Relaxed point defects in La3AgSn3 (C2/m)

Each is one defect in a periodic cell, named by the atoms that it adds and removes. Nearby atoms may have rearranged, and its site needn't be the most stable one. Unless it was free, the lattice is the bulk crystal's, which may come from another functional.

One Sn vacancy (Ag8La24Sn23), relaxed in PBEsol:
55
Lattice="0 9.4803 0 11.6533 0 0.0314 16.8737 18.9606 -14.3899" pbc="T T T"
Sn 23.761 18.961 -13.318
Sn 17.944 21.295 -13.267
La 21.167 21.327 -13.254
Sn 23.768 23.701 -13.298
Sn 17.944 26.107 -13.267
La 21.167 26.075 -13.254
La 26.987 18.961 -13.225
La 27.001 23.701 -13.211
La 24.346 16.59 -11.105
La 24.346 21.331 -11.105
La 18.513 23.701 -11.087
Sn 16.005 16.6 -11.019
La 18.523 18.961 -10.99
Sn 21.87 18.961 -11.007
Sn 16.005 21.321 -11.019
Sn 21.843 23.701 -11.021
La 15.298 14.22 -8.852
La 15.284 18.961 -8.856
La 21.149 11.867 -8.838
La 21.149 16.574 -8.838
Ag 17.638 11.766 -8.657
Ag 11.79 14.22 -8.723
Ag 17.638 16.675 -8.657
Ag 11.811 18.961 -8.727
Sn 18.785 14.22 -7.856
Sn 12.935 11.858 -7.848
Sn 12.935 16.583 -7.848
Sn 9.678 9.48 -6.587
Sn 15.615 11.839 -6.523
Sn 9.76 14.22 -6.514
Sn 15.615 16.602 -6.523
Ag 10.89 11.83 -5.661
Ag 16.74 14.22 -5.68
Ag 10.89 16.611 -5.661
La 7.381 11.804 -5.616
La 7.381 16.637 -5.616
La 13.14 9.48 -5.524
Ag 16.546 9.48 -5.511
La 13.237 14.22 -5.513
Sn 6.714 4.74 -3.419
Sn 6.69 9.48 -3.386
La 4.191 7.086 -3.264
Sn 12.517 7.1 -3.338
La 10.005 9.48 -3.275
La 4.191 11.875 -3.264
Sn 12.517 11.861 -3.338
La 10.016 4.74 -3.24
La 7.386 2.379 -1.146
Sn 10.624 2.367 -1.051
La 1.561 4.74 -1.094
Sn 4.804 4.74 -1.08
La 7.386 7.101 -1.146
Sn 10.624 7.113 -1.051
La 1.554 9.48 -1.137
Sn 4.783 9.48 -1.096
